Relaxed point defects in Mg3Nb2O8 (C2/c)

Each is one defect in a periodic cell, named by the atoms that it adds and removes. Nearby atoms may have rearranged, and its site needn't be the most stable one. Unless it was free, the lattice is the bulk crystal's, which may come from another functional.

One O vacancy (Mg24Nb16O63, charge +1, atomic moments summing to 0.6 μB), loosely relaxed in r2SCAN:
103
Lattice="-9.7646 -2.9644 4.4374 -9.1045 2.9644 -5.7916 0.6601 -5.9287 -10.2291" pbc="T T T"
O -12.291 -3.802 -13.128
O -7.522 -3.621 -12.99
Nb -10.825 -4.902 -12.342
Mg -8.724 -2.052 -12.189
Nb -6.531 -4.885 -12.093
Mg -3.604 -5.076 -11.834
O -9.848 -3.643 -11.44
O -5.129 -3.79 -11.26
O -17.099 -5.193 -11.126
O -12.34 -5.312 -10.996
O -12.465 -2.144 -10.602
O -7.49 -5.244 -10.404
O -7.72 -2.251 -10.42
Nb -16.195 -3.962 -10.107
O -2.981 -5.069 -9.934
Mg -13.021 -3.857 -9.867
Nb -11.059 -0.996 -9.763
Mg -8.875 -3.846 -9.662
O -14.666 -5.003 -9.464
Nb -6.693 -1.018 -9.534
Mg -4.507 -3.781 -9.367
Nb -1.578 -3.972 -9.111
O -10.254 -5.226 -8.903
O -10.043 -2.245 -8.884
O -5.305 -2.116 -8.684
O -17.143 -3.608 -8.455
O -12.519 -6.516 -8.419
O -5.369 -5.304 -8.314
O -0.571 -5.216 -8.207
O -12.581 -3.785 -7.992
O -7.882 -3.604 -7.897
O -7.668 -0.654 -7.857
O -7.634 -6.565 -7.847
O -3.042 -3.54 -7.756
Mg -14.111 -5.077 -7.488
Mg -13.39 -2.113 -7.378
Nb -11.173 -4.894 -7.19
Mg -8.997 -7.973 -7.102
Mg -9.038 -2.025 -7.098
Nb -6.878 -4.854 -7.029
Mg -4.685 -2.134 -6.789
Mg -3.814 -5.008 -6.734
O -14.986 -3.574 -6.461
O -10.366 -6.583 -6.346
O -10.147 -3.654 -6.316
O -10.395 -0.65 -6.339
O -5.436 -3.872 -6.135
O -17.263 -2.276 -5.949
O -12.646 -5.307 -5.838
O -5.547 -0.617 -5.784
O -12.659 0.642 -5.839
O -0.992 -3.638 -5.661
O -12.76 -2.106 -5.492
O -7.757 -5.274 -5.317
O -8.023 -2.259 -5.32
O -7.825 0.681 -5.299
O -3.241 -2.354 -5.183
Mg -14.297 -0.836 -4.915
Mg -13.536 -3.796 -4.832
Nb -11.369 -1.015 -4.673
Mg -9.175 -3.841 -4.535
Mg -9.17 2.085 -4.547
Nb -7.02 -1.01 -4.418
Mg -4.879 -3.812 -4.228
Mg -4.092 -0.841 -4.16
O -15.148 -2.345 -3.902
O -10.527 -5.252 -3.78
O -10.346 -2.237 -3.771
O -10.561 0.695 -3.791
O -5.634 -2.107 -3.577
O -17.637 -0.684 -3.434
O -12.839 -0.61 -3.284
O -5.773 -5.297 -3.213
O -5.722 0.636 -3.224
O -1.139 -2.288 -3.099
O -12.911 -3.812 -2.943
O -8.21 -3.633 -2.752
O -7.996 -0.641 -2.74
O -3.43 -3.573 -2.616
Nb -16.632 -1.938 -2.548
Mg -14.315 0.697 -2.425
Mg -13.71 -2.155 -2.274
O -3.48 -0.83 -2.264
Nb -11.516 -4.895 -2.112
Mg -9.361 -2.042 -1.982
Nb -7.201 -4.853 -1.828
Mg -5.003 -2.115 -1.688
O -15.229 -0.853 -1.7
Nb -2.09 -1.91 -1.41
O -10.511 -3.654 -1.207
O -10.717 -0.641 -1.219
O -5.799 -3.782 -1.004
O -5.878 -0.606 -0.663
O -1.062 -0.674 -0.532
O -13.08 -2.114 -0.381
O -8.369 -2.255 -0.198
Mg -14.631 -0.834 0.186
Nb -11.703 -1.015 0.459
Mg -9.532 -3.856 0.582
Nb -7.342 -1.019 0.679
Mg -4.428 -0.815 0.971
O -10.671 -2.237 1.352
O -5.958 -2.108 1.545

One Mg vacancy (Mg23Nb16O64, charge -1, atomic moments summing to 0.8 μB), loosely relaxed in r2SCAN:
103
Lattice="-9.7646 -2.9644 4.4374 -9.1045 2.9644 -5.7916 0.6601 -5.9287 -10.2291" pbc="T T T"
O -12.252 -3.811 -13.155
O -7.535 -3.647 -12.954
Mg -13.789 -5.077 -12.557
Nb -10.868 -4.902 -12.296
Mg -8.685 -2.071 -12.184
Nb -6.472 -4.86 -12.056
Mg -3.577 -5.032 -11.801
O -9.844 -3.666 -11.405
O -5.148 -3.864 -11.196
O -17.139 -5.249 -11.092
O -12.334 -5.294 -10.942
O -12.44 -2.118 -10.588
O -7.51 -5.285 -10.4
O -7.696 -2.253 -10.391
Nb -16.105 -4.021 -10.188
O -2.973 -5.085 -9.906
Mg -13.219 -3.812 -9.877
Nb -11.048 -1.027 -9.746
Mg -8.872 -3.908 -9.616
O -14.742 -5.067 -9.454
Mg -4.468 -3.75 -9.365
Nb -6.762 -1.018 -9.417
Nb -1.559 -3.986 -9.092
O -10.203 -5.304 -8.874
O -9.993 -2.249 -8.878
O -5.293 -2.08 -8.704
O -17.096 -3.618 -8.492
O -12.399 -6.585 -8.391
O -5.374 -5.287 -8.34
O -0.567 -5.237 -8.161
O -12.466 -3.701 -8.078
O -7.863 -3.651 -7.855
O -7.65 -6.604 -7.844
O -7.7 -0.679 -7.788
O -3.066 -3.573 -7.687
Mg -13.379 -2.141 -7.386
Nb -11.34 -4.926 -7.211
Mg -9.015 -7.993 -7.067
Mg -9.083 -2.128 -7.054
Nb -6.855 -4.915 -6.961
Mg -4.67 -2.13 -6.786
Mg -3.942 -5.092 -6.703
O -14.947 -3.417 -6.367
O -10.366 -6.653 -6.3
O -10.2 -3.739 -6.332
O -10.408 -0.682 -6.318
O -5.47 -3.794 -6.126
O -17.249 -2.324 -5.959
O -5.56 -6.512 -5.801
O -5.555 -0.618 -5.776
O -12.679 0.62 -5.821
O -12.566 -5.334 -5.708
O -0.957 -3.643 -5.618
O -12.762 -2.111 -5.48
O -7.812 -5.247 -5.286
O -8.061 -2.259 -5.286
O -7.833 0.67 -5.264
O -3.237 -2.335 -5.137
Mg -14.277 -0.817 -4.884
Mg -13.488 -3.821 -4.826
Mg -9.217 -3.894 -4.562
Nb -11.364 -1.017 -4.633
Mg -9.191 2.07 -4.491
Nb -7.039 -1.029 -4.381
Mg -4.855 -3.79 -4.237
Mg -4.11 -0.808 -4.127
O -15.167 -2.342 -3.891
O -10.358 -2.278 -3.76
O -10.565 0.663 -3.759
O -10.52 -5.28 -3.718
O -5.63 -2.118 -3.555
O -17.621 -0.722 -3.398
O -12.841 -0.625 -3.269
O -5.726 -5.286 -3.199
O -5.695 0.621 -3.22
O -1.124 -2.303 -3.073
O -12.91 -3.81 -2.919
O -8.218 -3.638 -2.765
O -7.983 -0.68 -2.728
O -3.417 -3.569 -2.589
Nb -16.597 -1.92 -2.463
Mg -13.677 -2.131 -2.236
O -3.485 -0.834 -2.228
Nb -11.527 -4.923 -2.077
Mg -9.358 -2.053 -1.974
Nb -7.227 -4.904 -1.893
Mg -5.002 -2.149 -1.664
O -15.206 -0.846 -1.653
Nb -2.098 -1.938 -1.4
O -10.493 -3.683 -1.194
O -10.715 -0.674 -1.231
O -5.816 -3.844 -0.983
O -5.882 -0.658 -0.652
O -1.063 -0.724 -0.501
O -13.058 -2.11 -0.356
O -8.362 -2.291 -0.19
Mg -14.544 -0.8 0.283
Nb -11.617 -1.037 0.494
Mg -9.509 -3.884 0.598
Nb -7.362 -1.022 0.691
Mg -4.456 -0.814 0.978
O -10.629 -2.314 1.372
O -5.968 -2.111 1.572

One Nb vacancy (Mg24Nb15O64, charge -5), loosely relaxed in r2SCAN:
103
Lattice="-9.7646 -2.9644 4.4374 -9.1045 2.9644 -5.7916 0.6601 -5.9287 -10.2291" pbc="T T T"
O -12.149 -3.783 -13.204
O -7.547 -3.713 -12.916
Mg -13.759 -5.051 -12.56
Nb -10.846 -4.855 -12.249
Mg -8.594 -2.058 -12.155
Nb -6.464 -4.915 -12.071
Mg -3.576 -5.103 -11.797
O -9.788 -3.627 -11.369
O -5.094 -3.829 -11.192
O -12.286 -5.253 -10.951
O -12.428 -2.133 -10.585
O -7.462 -5.235 -10.407
O -7.689 -2.167 -10.282
Mg -13.746 -3.704 -9.966
O -2.915 -5.076 -9.929
Nb -11.036 -1.106 -9.737
Mg -8.736 -3.843 -9.561
Nb -6.726 -0.824 -9.391
O -14.69 -5.174 -9.253
Mg -4.506 -3.77 -9.301
Nb -1.515 -3.991 -9.11
O -10.187 -5.262 -8.892
O -9.993 -2.303 -8.817
O -5.288 -2.07 -8.679
O -5.33 -5.339 -8.456
O -12.445 -0.638 -8.353
O -12.368 -6.602 -8.326
O -17.201 -3.57 -8.3
O -0.45 -5.207 -8.228
O -12.587 -3.78 -8.032
O -7.663 -6.648 -7.832
O -7.818 -3.769 -7.777
O -3.027 -3.616 -7.701
O -7.705 -0.578 -7.738
Mg -14.257 -5.044 -7.456
Nb -11.25 -4.884 -7.251
Mg -13.441 -2.111 -7.333
Mg -8.933 -8.092 -7.109
Mg -8.951 -2.132 -7.063
Mg -4.786 -2.085 -6.79
Nb -6.877 -5.07 -6.7
Mg -3.997 -5.127 -6.731
O -14.93 -3.521 -6.398
O -10.327 -6.617 -6.316
O -10.231 -3.674 -6.303
O -10.398 -0.688 -6.318
O -5.455 -3.77 -6.113
O -5.427 -6.406 -6.007
O -17.216 -2.242 -5.944
O -12.643 -5.32 -5.817
O -12.639 0.645 -5.819
O -5.567 -0.602 -5.698
O -0.989 -3.654 -5.629
O -12.757 -2.1 -5.441
O -7.96 -5.159 -5.269
O -8.047 -2.338 -5.273
O -7.975 0.457 -5.174
O -3.269 -2.335 -5.125
Mg -14.398 -0.876 -4.896
Mg -13.553 -3.801 -4.834
Nb -11.383 -0.971 -4.615
Mg -9.238 -3.872 -4.496
Mg -9.133 2.042 -4.51
Nb -7.046 -1.088 -4.391
Mg -4.796 -3.739 -4.251
Mg -4.147 -0.784 -4.122
O -10.601 -5.24 -3.756
O -15.2 -2.301 -3.809
O -10.353 -2.229 -3.746
O -17.605 -0.732 -3.685
O -10.541 0.683 -3.738
O -5.595 -2.121 -3.525
O -5.596 -5.175 -3.175
O -12.823 -0.605 -3.244
O -5.654 0.611 -3.201
O -1.125 -2.32 -3.13
O -12.954 -3.824 -2.911
O -8.226 -3.637 -2.747
O -7.944 -0.696 -2.68
Mg -13.781 -2.141 -2.283
Nb -16.786 -1.622 -2.277
O -3.474 -0.865 -2.257
Nb -11.583 -4.957 -2.077
Nb -7.2 -5.039 -2.024
Mg -9.319 -2.072 -1.974
O -15.107 -0.821 -1.671
Mg -5.034 -2.167 -1.633
Nb -2.084 -1.984 -1.438
O -17.571 -0.101 -1.3
O -10.535 -3.684 -1.236
O -10.681 -0.66 -1.217
O -5.81 -3.799 -0.965
O -5.83 -0.612 -0.685
O -1.124 -0.714 -0.543
O -13.067 -2.094 -0.373
O -8.366 -2.152 -0.19
Mg -14.627 -0.769 0.237
Mg -9.5 -3.88 0.482
Nb -11.659 -1.017 0.471
Nb -7.305 -0.963 0.757
Mg -4.442 -0.788 0.969
O -10.657 -2.29 1.329
O -5.923 -2.107 1.558

One Nb vacancy (Mg24Nb15O64, charge -4, atomic moments summing to 0.8 μB), loosely relaxed in r2SCAN:
103
Lattice="-9.7646 -2.9644 4.4374 -9.1045 2.9644 -5.7916 0.6601 -5.9287 -10.2291" pbc="T T T"
O -12.156 -3.781 -13.203
O -7.533 -3.705 -12.925
Mg -13.779 -5.052 -12.561
Nb -10.863 -4.859 -12.256
Mg -8.605 -2.056 -12.167
Nb -6.477 -4.926 -12.069
Mg -3.586 -5.105 -11.8
O -9.795 -3.637 -11.38
O -5.107 -3.821 -11.209
O -12.31 -5.254 -10.943
O -12.422 -2.124 -10.59
O -7.474 -5.24 -10.411
O -7.698 -2.187 -10.298
Mg -13.694 -3.674 -9.985
O -2.923 -5.075 -9.934
Nb -11.029 -1.092 -9.738
Mg -8.753 -3.853 -9.562
Nb -6.728 -0.857 -9.428
O -14.706 -5.178 -9.296
Mg -4.519 -3.774 -9.31
Nb -1.535 -3.987 -9.1
O -10.205 -5.266 -8.884
O -9.996 -2.301 -8.821
O -5.286 -2.066 -8.683
O -5.334 -5.341 -8.459
O -12.437 -6.588 -8.373
O -12.439 -0.633 -8.352
O -17.159 -3.593 -8.284
O -0.45 -5.2 -8.237
O -12.637 -3.814 -8.061
O -7.667 -6.64 -7.832
O -7.826 -3.766 -7.781
O -3.031 -3.615 -7.707
O -7.677 -0.601 -7.743
Mg -14.262 -5.042 -7.445
Mg -13.427 -2.109 -7.339
Nb -11.259 -4.885 -7.245
Mg -8.953 -8.03 -7.087
Mg -8.954 -2.135 -7.069
Mg -4.777 -2.089 -6.793
Nb -6.882 -5.062 -6.703
Mg -4.003 -5.124 -6.735
O -14.934 -3.525 -6.388
O -10.359 -6.603 -6.333
O -10.256 -3.658 -6.312
O -10.387 -0.68 -6.312
O -5.46 -3.767 -6.113
O -5.431 -6.405 -5.998
O -17.208 -2.235 -5.922
O -12.658 -5.319 -5.829
O -12.626 0.652 -5.818
O -5.572 -0.602 -5.711
O -0.981 -3.649 -5.632
O -12.761 -2.1 -5.439
O -7.977 -5.156 -5.277
O -8.057 -2.32 -5.27
O -7.93 0.491 -5.2
O -3.263 -2.334 -5.127
Mg -14.39 -0.874 -4.899
Mg -13.538 -3.808 -4.83
Nb -11.378 -0.97 -4.617
Mg -9.245 -3.867 -4.495
Mg -9.132 2.038 -4.503
Nb -7.037 -1.093 -4.38
Mg -4.793 -3.74 -4.252
Mg -4.132 -0.795 -4.122
O -10.604 -5.238 -3.759
O -15.209 -2.287 -3.785
O -10.358 -2.23 -3.739
O -10.536 0.68 -3.73
O -17.64 -0.753 -3.592
O -5.593 -2.12 -3.527
O -5.595 -5.184 -3.176
O -12.823 -0.598 -3.246
O -5.666 0.606 -3.206
O -1.115 -2.315 -3.12
O -12.949 -3.822 -2.912
O -8.227 -3.642 -2.748
O -7.959 -0.695 -2.691
Mg -13.739 -2.13 -2.279
Nb -16.716 -1.728 -2.327
O -3.463 -0.86 -2.252
Nb -11.569 -4.947 -2.069
Nb -7.195 -5.029 -2.016
Mg -9.321 -2.08 -1.962
O -15.121 -0.834 -1.657
Mg -5.021 -2.167 -1.63
Nb -2.068 -1.97 -1.43
O -17.542 -0.036 -1.27
O -10.529 -3.681 -1.218
O -10.693 -0.666 -1.209
O -5.803 -3.802 -0.968
O -5.836 -0.611 -0.689
O -1.075 -0.712 -0.531
O -13.057 -2.11 -0.379
O -8.368 -2.164 -0.166
Mg -14.586 -0.812 0.233
Mg -9.493 -3.873 0.511
Nb -11.654 -1.019 0.47
Nb -7.305 -0.959 0.764
Mg -4.444 -0.789 0.97
O -10.659 -2.281 1.351
O -5.93 -2.114 1.558

One interstitial O atom (Mg24Nb16O65, charge -2), loosely relaxed in r2SCAN:
105
Lattice="-9.7646 -2.9644 4.4374 -9.1045 2.9644 -5.7916 0.6601 -5.9287 -10.2291" pbc="T T T"
O -12.251 -3.786 -13.135
O -7.554 -3.671 -13.099
Mg -13.793 -5.083 -12.555
Nb -10.865 -4.896 -12.297
Mg -8.705 -2.047 -12.149
Nb -6.553 -4.701 -11.954
Mg -3.565 -5.09 -11.818
O -9.83 -3.656 -11.407
O -4.96 -3.845 -11.228
O -17.159 -5.189 -11.115
O -12.339 -5.275 -10.936
O -7.152 -2.789 -10.765
O -12.352 -2.117 -10.567
O -7.548 -5.321 -10.359
Nb -16.142 -3.979 -10.19
O -2.947 -5.07 -9.916
Mg -13.233 -3.754 -9.927
O -8.832 -1.525 -9.865
Nb -10.828 -1.169 -9.684
Mg -8.851 -3.789 -9.619
Nb -6.867 -1.217 -9.65
O -14.756 -5.069 -9.343
Mg -4.49 -3.775 -9.312
Nb -1.57 -3.905 -9.116
O -10.195 -5.275 -8.87
O -5.376 -2.126 -8.685
O -17.105 -3.612 -8.514
O -10.42 -2.601 -8.503
O -12.486 -6.528 -8.401
O -12.411 -0.609 -8.38
O -5.376 -5.296 -8.319
O -0.569 -5.172 -8.226
O -12.682 -3.82 -8.023
O -7.635 -6.594 -7.811
O -7.856 -3.645 -7.836
O -3.104 -3.538 -7.773
O -7.58 -0.729 -7.782
Mg -14.112 -5.082 -7.437
Mg -13.302 -2.074 -7.394
Nb -11.165 -4.754 -7.228
Mg -9.027 -7.983 -7.102
Mg -9.009 -2.072 -7.012
Nb -6.818 -4.896 -6.943
Mg -4.756 -2.076 -6.792
Mg -3.833 -5.025 -6.669
O -15.067 -3.615 -6.455
O -10.39 -6.526 -6.362
O -10.375 -0.651 -6.277
O -10.141 -3.666 -6.161
O -5.434 -3.809 -6.098
O -17.227 -2.307 -5.961
O -5.553 -6.539 -5.753
O -12.623 -5.224 -5.836
O -1.142 -3.672 -5.809
O -12.675 0.637 -5.829
O -5.547 -0.574 -5.721
O -12.746 -2.108 -5.478
O -7.804 -5.235 -5.265
O -7.833 0.682 -5.3
O -3.302 -2.311 -5.163
O -8.035 -2.207 -5.2
Mg -14.269 -0.809 -4.888
Mg -13.662 -3.755 -4.815
Nb -11.36 -1.022 -4.618
Mg -9.212 2.078 -4.575
Mg -9.159 -3.85 -4.438
Nb -7.042 -0.929 -4.303
Mg -4.705 -3.718 -4.214
Mg -4.121 -0.812 -4.152
O -15.095 -2.317 -3.875
O -10.578 0.695 -3.761
O -10.557 -5.224 -3.742
O -10.338 -2.229 -3.693
O -5.629 -2.085 -3.532
O -17.635 -0.727 -3.419
O -12.823 -0.6 -3.255
O -5.683 -5.27 -3.214
O -5.766 0.68 -3.164
O -1.095 -2.336 -3.078
O -12.961 -3.799 -2.941
O -8.182 -3.646 -2.671
Nb -16.6 -2 -2.565
O -7.996 -0.579 -2.643
O -3.486 -0.843 -2.26
Mg -13.709 -2.116 -2.248
Nb -11.584 -4.913 -2.061
Mg -9.35 -2.044 -1.916
Nb -7.14 -4.911 -1.819
O -15.238 -0.835 -1.675
Mg -5.041 -2.083 -1.646
Nb -2.108 -1.969 -1.432
O -10.524 -3.678 -1.172
O -10.736 -0.654 -1.198
O -5.75 -3.8 -0.992
O -1.084 -0.702 -0.562
O -5.881 -0.601 -0.61
O -13.093 -2.094 -0.356
O -8.357 -2.293 -0.151
Mg -14.649 -0.831 0.217
Nb -11.696 -1.008 0.504
Mg -9.511 -3.909 0.588
Nb -7.352 -1.024 0.718
Mg -4.425 -0.798 0.992
O -10.673 -2.273 1.357
O -5.941 -2.101 1.574

One interstitial O atom (Mg24Nb16O65, charge -1, atomic moments summing to 0.9 μB), loosely relaxed in r2SCAN:
105
Lattice="-9.7646 -2.9644 4.4374 -9.1045 2.9644 -5.7916 0.6601 -5.9287 -10.2291" pbc="T T T"
O -12.244 -3.793 -13.146
O -7.538 -3.703 -13.074
Mg -13.771 -5.09 -12.551
Nb -10.854 -4.89 -12.308
Mg -8.673 -2.068 -12.221
Nb -6.527 -4.834 -12.05
Mg -3.571 -5.072 -11.811
O -9.817 -3.651 -11.427
O -5.053 -3.841 -11.245
O -17.139 -5.199 -11.113
O -12.319 -5.279 -10.935
O -7.26 -2.525 -10.759
O -12.372 -2.097 -10.579
O -7.505 -5.283 -10.392
Nb -16.114 -3.974 -10.212
O -2.973 -5.072 -9.912
Mg -13.196 -3.768 -9.913
Nb -10.927 -1.019 -9.759
Mg -8.835 -3.845 -9.657
O -9.013 -1.737 -9.585
Nb -6.852 -1.145 -9.565
O -14.737 -5.07 -9.355
Mg -4.493 -3.76 -9.338
Nb -1.591 -3.954 -9.079
O -10.222 -5.228 -8.862
O -5.365 -2.109 -8.683
O -17.085 -3.618 -8.55
O -12.481 -6.537 -8.396
O -10.565 -2.383 -8.411
O -5.382 -5.279 -8.325
O -0.568 -5.216 -8.217
O -12.665 -3.828 -7.999
O -7.886 -3.635 -7.858
O -7.647 -6.57 -7.828
O -3.088 -3.565 -7.728
O -7.601 -0.689 -7.741
Mg -14.189 -5.053 -7.432
Mg -13.275 -2.065 -7.384
Nb -11.208 -4.854 -7.181
Mg -9.024 -7.975 -7.091
Nb -6.842 -4.874 -6.966
Mg -9.042 -2.049 -7.039
Mg -4.71 -2.107 -6.803
Mg -3.913 -5.073 -6.677
O -15.052 -3.565 -6.416
O -10.41 -6.577 -6.335
O -10.373 -0.628 -6.262
O -10.168 -3.708 -6.2
O -5.45 -3.794 -6.103
O -17.298 -2.36 -5.958
O -5.521 -6.523 -5.768
O -12.681 -5.278 -5.809
O -0.994 -3.63 -5.77
O -12.676 0.632 -5.815
O -5.511 -0.601 -5.741
O -12.738 -2.106 -5.471
O -7.801 -5.237 -5.287
O -8.033 -2.243 -5.252
O -7.805 0.68 -5.289
O -3.192 -2.344 -5.123
Mg -14.258 -0.804 -4.891
Mg -13.648 -3.746 -4.818
Nb -11.349 -1.025 -4.609
Mg -9.191 2.062 -4.572
Mg -9.155 -3.865 -4.468
Nb -7.012 -0.981 -4.381
Mg -4.777 -3.759 -4.21
Mg -4.082 -0.827 -4.138
O -15.114 -2.315 -3.876
O -10.548 -5.245 -3.763
O -10.557 0.684 -3.758
O -10.325 -2.253 -3.71
O -5.619 -2.096 -3.558
O -17.626 -0.696 -3.424
O -5.687 -5.29 -3.207
O -12.818 -0.608 -3.249
O -5.722 0.637 -3.196
O -1.115 -2.281 -3.078
O -12.942 -3.813 -2.931
O -8.177 -3.683 -2.683
O -7.966 -0.644 -2.693
O -3.391 -3.51 -2.594
Nb -16.596 -1.95 -2.55
Mg -13.701 -2.127 -2.243
O -3.479 -0.822 -2.239
Nb -11.528 -4.889 -2.086
Mg -9.329 -2.055 -1.939
Nb -7.135 -4.935 -1.811
Mg -5.016 -2.112 -1.671
O -15.217 -0.836 -1.661
Nb -2.111 -1.947 -1.404
O -10.503 -3.65 -1.186
O -10.705 -0.643 -1.199
O -5.773 -3.802 -0.986
O -5.878 -0.622 -0.63
O -1.074 -0.691 -0.546
O -13.064 -2.101 -0.357
O -8.348 -2.28 -0.162
Mg -14.615 -0.83 0.228
Nb -11.68 -0.995 0.488
Mg -9.512 -3.871 0.592
Nb -7.341 -1.021 0.717
Mg -4.429 -0.808 0.984
O -10.652 -2.243 1.357
O -5.948 -2.098 1.582

One interstitial Mg atom (Mg25Nb16O64, charge +2), loosely relaxed in r2SCAN:
105
Lattice="-9.7646 -2.9644 4.4374 -9.1045 2.9644 -5.7916 0.6601 -5.9287 -10.2291" pbc="T T T"
O -12.241 -3.81 -13.134
O -7.63 -3.617 -12.995
Mg -13.775 -5.1 -12.56
Nb -10.835 -4.865 -12.324
Mg -8.686 -2.031 -12.19
Nb -6.679 -4.861 -12.077
Mg -3.984 -5.192 -11.81
O -9.851 -3.636 -11.395
O -5.247 -3.791 -11.214
O -17.098 -5.236 -11.038
O -12.26 -5.323 -10.894
O -12.411 -2.104 -10.552
O -7.536 -5.264 -10.379
O -7.71 -2.265 -10.399
Nb -16.073 -3.978 -10.158
O -2.913 -5.065 -10.046
Mg -13.167 -3.807 -9.905
Nb -10.99 -1.035 -9.775
Mg -8.863 -3.85 -9.601
Nb -6.682 -1.039 -9.502
Mg -4.515 -3.788 -9.35
O -14.683 -5.091 -9.33
Nb -1.594 -3.906 -8.959
O -14.79 -2.355 -8.974
O -10.248 -5.255 -8.857
O -10.002 -2.253 -8.828
O -5.285 -2.119 -8.654
O -17.066 -3.63 -8.501
O -12.444 -6.715 -8.265
O -5.339 -5.295 -8.323
O -12.456 -0.589 -8.335
O -0.609 -5.232 -8.186
O -12.572 -3.845 -8.005
O -7.59 -6.563 -7.83
O -7.847 -3.652 -7.836
O -7.633 -0.672 -7.816
O -3.076 -3.622 -7.701
Mg -14.129 -5.11 -7.424
Mg -13.359 -2.149 -7.356
Mg -11.348 -8.157 -7.215
Nb -11.183 -4.897 -7.154
Nb -11.167 0.813 -7.163
Mg -8.738 -7.958 -7.061
Mg -8.968 -2.082 -7.044
Nb -6.819 -4.879 -6.944
Mg -4.677 -2.12 -6.763
Mg -3.95 -5.116 -6.655
O -14.969 -3.585 -6.422
O -10.378 -6.666 -6.31
O -10.138 -3.689 -6.271
O -10.329 -0.708 -6.255
O -5.435 -3.798 -6.087
O -17.247 -2.298 -5.927
O -12.642 -5.309 -5.78
O -12.659 0.593 -5.811
O -5.493 -6.543 -5.743
O -5.512 -0.6 -5.74
O -0.927 -3.613 -5.645
O -12.715 -2.122 -5.463
O -7.788 -5.271 -5.275
O -7.821 0.664 -5.284
O -7.992 -2.262 -5.247
O -3.177 -2.334 -5.129
Mg -14.274 -0.837 -4.888
Mg -13.542 -3.785 -4.792
Nb -11.36 -1.068 -4.552
Mg -9.206 2.075 -4.568
Mg -9.128 -3.866 -4.494
Nb -6.983 -0.997 -4.373
Mg -4.854 -3.796 -4.188
Mg -4.018 -0.846 -4.09
O -15.104 -2.355 -3.863
O -10.549 0.675 -3.77
O -10.516 -5.246 -3.716
O -10.33 -2.304 -3.691
O -5.571 -2.078 -3.524
O -17.587 -0.695 -3.399
O -12.797 -0.636 -3.223
O -5.813 0.656 -3.202
O -1.111 -2.305 -3.076
O -12.887 -3.821 -2.903
O -8.179 -3.669 -2.696
O -8.01 -0.653 -2.707
Nb -16.583 -1.958 -2.505
Mg -13.699 -2.148 -2.228
O -3.417 -0.765 -2.162
Nb -11.493 -4.844 -2.017
Mg -9.293 -2.076 -1.939
Nb -7.168 -4.916 -1.804
O -15.203 -0.847 -1.659
Mg -4.98 -2.15 -1.635
O -10.653 -0.65 -1.224
O -10.505 -3.605 -1.109
O -5.768 -3.82 -0.986
O -5.863 -0.616 -0.657
O -1.106 -0.699 -0.599
O -13.055 -2.105 -0.338
O -8.355 -2.254 -0.127
Mg -14.621 -0.863 0.239
Nb -11.649 -0.96 0.388
Mg -9.49 -3.86 0.645
Nb -7.302 -1.013 0.717
Mg -4.375 -0.808 0.982
O -10.689 -2.18 1.475
O -5.922 -2.106 1.562
